Relaxed structures from a DFT study of Ge on In's site next to interstitial F in In2O3 (Ia-3)

They can include metastable forms and reference structures, such as a clean host or a free molecule. Learned potentials proposed many of the starting structures, and made any amorphous part.

A periodic cell (FGeIn63O96), relaxed in HSE06:
161
Lattice="-10.1395 0 10.1395 -10.1395 0 -10.1395 0 -10.1395 -10.1395" pbc="T T T"
In -10.508 -10.116 -17.749
O -8.979 -9.002 -16.709
O -11.828 -8.963 -16.522
In -10.164 -7.604 -15.522
In -7.589 -9.719 -15.159
F -10.984 -9.152 -14.246
O -13.682 -8.95 -14.095
O -8.702 -8.255 -13.957
O -11.261 -6.554 -14.029
O -6.286 -8.862 -13.45
In -9.812 -10.12 -12.712
In -4.725 -10.12 -12.65
In -12.613 -7.649 -12.721
Ge -7.573 -7.583 -12.683
In -10.464 -5.076 -12.697
O -8.837 -6.305 -11.86
O -11.285 -9.05 -11.624
O -8.412 -8.855 -11.425
O -6.326 -6.806 -11.429
O -14.059 -8.574 -11.338
O -3.938 -8.557 -11.34
O -11.636 -6.274 -11.267
O -11.238 -3.518 -11.341
In -10.103 -7.633 -10.513
In -7.637 -5.441 -10.171
In -12.675 -9.806 -10.125
In -2.522 -9.794 -10.149
In -12.655 -4.739 -10.148
In -15.199 -7.608 -9.801
In -5.106 -7.645 -9.826
In -10.146 -2.529 -9.792
O -3.543 -6.268 -9.063
O -6.669 -8.956 -9.024
O -16.783 -8.945 -8.991
O -1.115 -8.56 -9.009
O -9.028 -6.636 -8.995
O -13.63 -6.268 -9.031
O -8.577 -3.88 -9.033
O -11.707 -1.198 -9.025
O -11.235 -8.572 -8.932
O -14.084 -3.511 -8.949
O -14.023 -9.023 -8.567
O -3.913 -9.034 -8.622
O -16.395 -6.193 -8.572
O -6.272 -6.192 -8.642
O -11.335 -3.95 -8.571
O -8.955 -1.098 -8.56
In -2.564 -7.584 -7.66
In -15.562 -10.133 -7.586
In -17.757 -7.594 -7.589
In -12.67 -7.609 -7.607
In -7.606 -7.608 -7.613
In -14.864 -5.065 -7.608
In -9.799 -5.062 -7.611
In -4.75 -5.066 -7.621
In -12.676 -2.522 -7.591
In -7.624 -2.516 -7.588
O -8.945 -9.019 -6.639
O -11.327 -6.191 -6.646
O -1.2 -6.188 -6.64
O -16.407 -3.964 -6.621
O -6.279 -3.946 -6.648
O -14.015 -1.123 -6.623
O -6.185 -8.57 -6.275
O -14.106 -6.641 -6.256
O -3.982 -6.609 -6.286
O -9.031 -3.501 -6.253
O -11.712 -8.946 -6.179
O -16.328 -8.555 -6.207
O -8.568 -6.257 -6.214
O -18.706 -6.243 -6.194
O -13.642 -3.884 -6.189
O -3.522 -3.861 -6.188
O -11.25 -1.559 -6.234
O -6.646 -1.161 -6.157
In -10.139 -7.612 -5.421
In -15.198 -2.532 -5.409
In -5.078 -2.523 -5.412
In -7.598 -9.794 -5.073
In -12.68 -5.433 -5.083
In -2.548 -5.394 -5.083
In -17.765 -4.734 -5.052
In -7.605 -4.722 -5.072
In -12.605 -0.311 -5.03
In -15.225 -7.579 -4.683
In -5.065 -7.604 -4.733
In -10.159 -2.553 -4.703
O -13.682 -8.947 -3.959
O -6.637 -6.26 -3.961
O -1.573 -3.846 -3.967
O -9.017 -8.569 -3.884
O -11.266 -6.667 -3.886
O -11.719 -3.949 -3.948
O -16.328 -3.534 -3.876
O -6.192 -3.498 -3.879
O -14.089 -1.57 -3.867
O -3.971 -1.549 -3.868
O -8.571 -1.107 -3.942
O -16.885 -6.307 -3.808
O -6.27 -9.032 -3.5
O -14.051 -6.184 -3.497
O -3.866 -6.197 -3.505
O -19.087 -3.939 -3.491
O -8.942 -3.933 -3.497
O -11.316 -1.315 -3.394
In -12.669 -7.612 -2.544
In -7.596 -7.607 -2.541
In -15.581 -5.087 -2.522
In -10.487 -5.081 -2.538
In -5.403 -5.075 -2.54
In -12.704 -2.592 -2.517
In -17.743 -2.534 -2.534
In -7.605 -2.518 -2.537
In -2.532 -2.532 -2.539
In -14.863 -0.01 -2.533
O -11.329 -9.031 -1.598
O -8.938 -6.185 -1.578
O -3.864 -3.961 -1.568
O -16.407 -1.138 -1.558
O -6.248 -1.125 -1.579
O -14.039 -3.988 -1.543
O -6.179 -6.641 -1.194
O -11.249 -3.535 -1.169
O -19.16 -1.568 -1.188
O -9.012 -1.518 -1.186
O -8.56 -8.949 -1.12
O -11.707 -6.272 -1.128
O -16.778 -3.926 -1.113
O -6.633 -3.877 -1.123
O -13.661 -1.208 -1.094
O -3.497 -1.193 -1.116
In -10.13 -7.603 -0.365
In -15.215 -2.541 -0.326
In -5.06 -2.545 -0.343
In -7.6 -5.413 0.001
In -12.663 -4.738 0.011
In -17.749 -0.342 0.01
In -7.588 -0.331 -0.034
In -10.136 -2.528 0.339
O -8.573 -3.872 1.114
O -11.707 -1.201 1.12
O -9.017 -6.635 1.189
O -14.097 -3.508 1.2
O -16.337 -1.567 1.207
O -6.183 -1.566 1.184
O -11.337 -3.954 1.578
O -8.939 -1.101 1.553
In -9.798 -5.069 2.539
In -12.677 -2.535 2.539
In -7.603 -2.533 2.533
In -10.481 -0.002 2.535
In -5.401 -0.013 2.539
O -14.022 -1.109 3.504
O -9.026 -3.493 3.881
O -11.261 -1.557 3.873
O -6.638 -1.197 3.955
In -12.684 -0.339 5.072
In -10.147 -2.523 5.409
O -8.57 -1.193 6.186
O -11.337 -1.104 6.631
In -9.788 0.001 7.597

A periodic cell (FGeIn63O96), relaxed in DD-r2SCAN (23.2% exact exchange):
161
Lattice="-10.079 0 10.079 -10.079 0 -10.079 0 -10.079 -10.079" pbc="T T T"
In -10.445 -10.054 -17.641
O -8.923 -8.954 -16.605
O -11.756 -8.905 -16.416
In -10.107 -7.563 -15.427
In -7.542 -9.663 -15.065
F -10.933 -9.089 -14.15
O -13.602 -8.896 -14.011
O -8.66 -8.21 -13.866
O -11.189 -6.514 -13.942
O -6.255 -8.809 -13.366
In -9.752 -10.053 -12.64
In -4.7 -10.059 -12.574
In -12.533 -7.607 -12.646
Ge -7.53 -7.537 -12.604
In -10.401 -5.045 -12.617
O -8.783 -6.267 -11.79
O -11.218 -8.999 -11.551
O -8.357 -8.798 -11.352
O -6.289 -6.766 -11.36
O -13.976 -8.522 -11.271
O -3.92 -8.505 -11.273
O -11.168 -3.496 -11.273
O -11.567 -6.239 -11.194
In -10.042 -7.589 -10.446
In -12.599 -9.748 -10.062
In -2.509 -9.735 -10.086
In -7.594 -5.407 -10.108
In -12.58 -4.712 -10.085
In -5.078 -7.596 -9.767
In -15.109 -7.562 -9.742
In -10.086 -2.512 -9.732
O -6.63 -8.899 -8.969
O -1.107 -8.508 -8.95
O -13.55 -6.232 -8.977
O -3.525 -6.232 -9.011
O -8.526 -3.853 -8.979
O -11.639 -1.192 -8.971
O -16.683 -8.889 -8.939
O -11.164 -8.519 -8.873
O -8.977 -6.595 -8.936
O -14.003 -3.488 -8.891
O -3.887 -8.981 -8.569
O -6.239 -6.15 -8.587
O -13.937 -8.972 -8.513
O -16.301 -6.154 -8.519
O -11.27 -3.928 -8.517
O -8.9 -1.087 -8.507
In -12.596 -7.563 -7.559
In -7.56 -7.56 -7.565
In -2.55 -7.537 -7.613
In -14.777 -5.035 -7.561
In -9.742 -5.032 -7.563
In -4.723 -5.034 -7.573
In -15.469 -10.071 -7.538
In -17.653 -7.55 -7.541
In -12.601 -2.506 -7.542
In -7.579 -2.499 -7.539
O -8.89 -8.967 -6.597
O -11.263 -6.151 -6.604
O -1.197 -6.147 -6.599
O -16.313 -3.944 -6.579
O -6.245 -3.924 -6.605
O -13.927 -1.111 -6.578
O -16.23 -8.504 -6.17
O -6.146 -8.518 -6.236
O -14.027 -6.602 -6.219
O -3.962 -6.569 -6.248
O -18.597 -6.211 -6.15
O -8.518 -6.221 -6.17
O -8.981 -3.479 -6.216
O -11.178 -1.548 -6.197
O -11.643 -8.889 -6.137
O -13.561 -3.858 -6.147
O -3.502 -3.836 -6.145
O -6.606 -1.156 -6.114
In -10.079 -7.565 -5.386
In -15.108 -2.517 -5.372
In -5.048 -2.509 -5.376
In -7.553 -9.736 -5.04
In -12.606 -5.399 -5.05
In -2.533 -5.362 -5.049
In -17.659 -4.709 -5.019
In -7.561 -4.694 -5.038
In -12.528 -0.308 -4.995
In -5.035 -7.559 -4.703
In -15.138 -7.531 -4.654
In -10.098 -2.536 -4.673
O -13.603 -8.89 -3.937
O -8.967 -8.517 -3.855
O -11.197 -6.626 -3.858
O -6.597 -6.225 -3.938
O -11.65 -3.922 -3.925
O -1.564 -3.82 -3.943
O -6.153 -3.477 -3.851
O -8.521 -1.104 -3.92
O -16.79 -6.274 -3.783
O -16.227 -3.515 -3.848
O -14.009 -1.561 -3.838
O -3.951 -1.54 -3.84
O -6.236 -8.981 -3.475
O -3.839 -6.159 -3.48
O -13.967 -6.144 -3.473
O -18.971 -3.917 -3.467
O -8.887 -3.913 -3.473
O -11.25 -1.302 -3.37
In -9.73 -10.078 -2.525
In -12.596 -7.565 -2.527
In -7.551 -7.561 -2.523
In -15.489 -5.058 -2.501
In -10.424 -5.05 -2.521
In -5.37 -5.045 -2.523
In -12.629 -2.577 -2.499
In -17.636 -2.518 -2.517
In -7.562 -2.503 -2.519
In -2.518 -2.516 -2.521
In -14.775 -0.009 -2.515
O -11.265 -8.979 -1.586
O -8.883 -6.144 -1.567
O -3.839 -3.94 -1.556
O -6.214 -1.115 -1.569
O -13.954 -3.968 -1.53
O -16.311 -1.127 -1.545
O -6.14 -6.601 -1.187
O -11.179 -3.513 -1.163
O -19.048 -1.558 -1.181
O -8.962 -1.506 -1.18
O -8.509 -8.892 -1.108
O -11.639 -6.236 -1.116
O -16.68 -3.899 -1.101
O -6.595 -3.851 -1.111
O -13.579 -1.204 -1.081
O -3.477 -1.187 -1.104
In -10.07 -7.557 -0.361
In -15.126 -2.526 -0.32
In -5.031 -2.528 -0.338
In -7.555 -5.38 0.003
In -12.588 -4.709 0.014
In -17.643 -0.339 0.012
In -7.544 -0.326 -0.031
In -10.075 -2.511 0.337
O -8.522 -3.846 1.106
O -11.636 -1.195 1.114
O -8.967 -6.596 1.186
O -14.015 -3.485 1.198
O -16.237 -1.557 1.205
O -6.144 -1.556 1.181
O -8.883 -1.091 1.546
O -11.271 -3.932 1.571
In -9.741 -5.039 2.527
In -12.601 -2.519 2.527
In -7.557 -2.518 2.52
In -10.418 -0.002 2.523
In -5.368 -0.012 2.527
O -13.936 -1.099 3.486
O -8.974 -3.473 3.859
O -11.191 -1.548 3.851
O -6.598 -1.192 3.937
In -12.609 -0.336 5.045
In -10.086 -2.508 5.379
O -8.518 -1.188 6.149
O -11.272 -1.094 6.595

A periodic cell (FGeIn63O96), relaxed in r2SCAN:
161
Lattice="-10.1569 0 10.1569 -10.1569 0 -10.1569 0 -10.1569 -10.1569" pbc="T T T"
In -10.525 -10.132 -17.778
O -8.992 -9.024 -16.733
O -11.847 -8.973 -16.544
In -10.187 -7.622 -15.548
In -7.598 -9.739 -15.181
F -11.018 -9.161 -14.262
O -13.707 -8.966 -14.119
O -11.277 -6.565 -14.052
O -8.73 -8.278 -13.972
O -6.301 -8.879 -13.472
In -9.826 -10.129 -12.738
In -4.735 -10.137 -12.671
In -12.63 -7.665 -12.743
Ge -7.589 -7.597 -12.701
In -10.483 -5.083 -12.715
O -8.855 -6.316 -11.88
O -11.305 -9.068 -11.642
O -8.422 -8.869 -11.437
O -14.083 -8.586 -11.357
O -3.948 -8.57 -11.359
O -6.337 -6.816 -11.445
O -11.256 -3.521 -11.358
O -11.658 -6.286 -11.282
In -10.12 -7.648 -10.526
In -2.528 -9.81 -10.165
In -7.653 -5.449 -10.187
In -12.677 -4.748 -10.163
In -12.697 -9.823 -10.139
In -5.117 -7.656 -9.842
In -15.226 -7.621 -9.816
In -10.164 -2.532 -9.807
O -3.552 -6.278 -9.08
O -16.814 -8.959 -9.007
O -6.681 -8.969 -9.036
O -1.116 -8.572 -9.02
O -9.046 -6.647 -9.005
O -13.654 -6.279 -9.044
O -8.591 -3.884 -9.046
O -14.11 -3.514 -8.961
O -11.73 -1.2 -9.039
O -11.253 -8.583 -8.943
O -6.286 -6.199 -8.653
O -14.047 -9.039 -8.577
O -3.918 -9.05 -8.633
O -16.425 -6.203 -8.582
O -11.357 -3.956 -8.581
O -8.97 -1.097 -8.572
In -2.569 -7.594 -7.673
In -15.589 -10.15 -7.597
In -17.79 -7.609 -7.599
In -12.693 -7.621 -7.617
In -7.619 -7.618 -7.623
In -14.89 -5.073 -7.62
In -9.817 -5.07 -7.621
In -4.759 -5.073 -7.632
In -12.698 -2.525 -7.601
In -7.638 -2.519 -7.598
O -11.349 -6.2 -6.656
O -1.206 -6.195 -6.653
O -6.292 -3.953 -6.657
O -8.96 -9.035 -6.65
O -16.437 -3.973 -6.631
O -14.036 -1.12 -6.629
O -6.195 -8.582 -6.283
O -14.133 -6.654 -6.266
O -3.991 -6.622 -6.295
O -9.049 -3.505 -6.263
O -11.734 -8.959 -6.186
O -16.355 -8.568 -6.218
O -18.742 -6.259 -6.198
O -8.583 -6.268 -6.219
O -13.665 -3.888 -6.196
O -3.528 -3.867 -6.195
O -11.265 -1.56 -6.245
O -6.659 -1.165 -6.163
In -10.156 -7.624 -5.428
In -15.225 -2.537 -5.414
In -5.087 -2.528 -5.419
In -7.612 -9.811 -5.079
In -12.703 -5.441 -5.089
In -2.553 -5.403 -5.089
In -17.796 -4.744 -5.058
In -7.619 -4.73 -5.077
In -12.625 -0.312 -5.033
In -15.254 -7.589 -4.691
In -5.074 -7.617 -4.739
In -10.176 -2.556 -4.709
O -13.707 -8.96 -3.967
O -6.649 -6.271 -3.966
O -11.741 -3.952 -3.955
O -1.578 -3.851 -3.972
O -8.587 -1.114 -3.951
O -9.034 -8.582 -3.887
O -11.285 -6.678 -3.89
O -16.353 -3.542 -3.879
O -6.202 -3.502 -3.882
O -14.115 -1.574 -3.869
O -3.979 -1.553 -3.871
O -16.92 -6.32 -3.814
O -6.282 -9.048 -3.501
O -14.075 -6.192 -3.499
O -3.87 -6.208 -3.506
O -19.119 -3.947 -3.494
O -8.957 -3.943 -3.499
O -11.335 -1.312 -3.395
In -9.805 -10.156 -2.544
In -12.693 -7.624 -2.548
In -7.609 -7.62 -2.542
In -15.609 -5.098 -2.52
In -10.505 -5.089 -2.541
In -5.412 -5.084 -2.542
In -12.727 -2.597 -2.519
In -17.773 -2.538 -2.537
In -7.621 -2.522 -2.538
In -2.537 -2.535 -2.54
In -14.889 -0.009 -2.534
O -11.35 -9.047 -1.599
O -8.953 -6.194 -1.579
O -3.87 -3.968 -1.569
O -16.436 -1.137 -1.559
O -6.261 -1.125 -1.581
O -14.063 -3.997 -1.543
O -6.189 -6.653 -1.194
O -11.267 -3.539 -1.171
O -19.194 -1.572 -1.189
O -9.031 -1.518 -1.189
O -8.574 -8.963 -1.118
O -11.73 -6.284 -1.126
O -16.809 -3.929 -1.111
O -6.647 -3.882 -1.122
O -13.683 -1.211 -1.092
O -3.503 -1.195 -1.114
In -10.148 -7.615 -0.364
In -15.242 -2.545 -0.323
In -5.07 -2.548 -0.341
In -7.613 -5.422 0.004
In -12.685 -4.745 0.014
In -17.779 -0.342 0.012
In -7.602 -0.33 -0.03
In -10.153 -2.53 0.34
O -8.587 -3.877 1.117
O -11.728 -1.203 1.124
O -9.035 -6.648 1.195
O -14.121 -3.511 1.206
O -16.364 -1.57 1.213
O -6.193 -1.569 1.189
O -11.356 -3.96 1.584
O -8.953 -1.101 1.559
In -9.816 -5.077 2.546
In -12.699 -2.539 2.546
In -7.616 -2.537 2.54
In -10.499 -0.001 2.543
In -5.41 -0.012 2.547
O -14.045 -1.11 3.512
O -9.042 -3.499 3.89
O -11.279 -1.561 3.882
O -6.65 -1.2 3.965
In -12.707 -0.339 5.083
In -10.164 -2.527 5.422
O -8.582 -1.196 6.198
O -11.358 -1.104 6.647
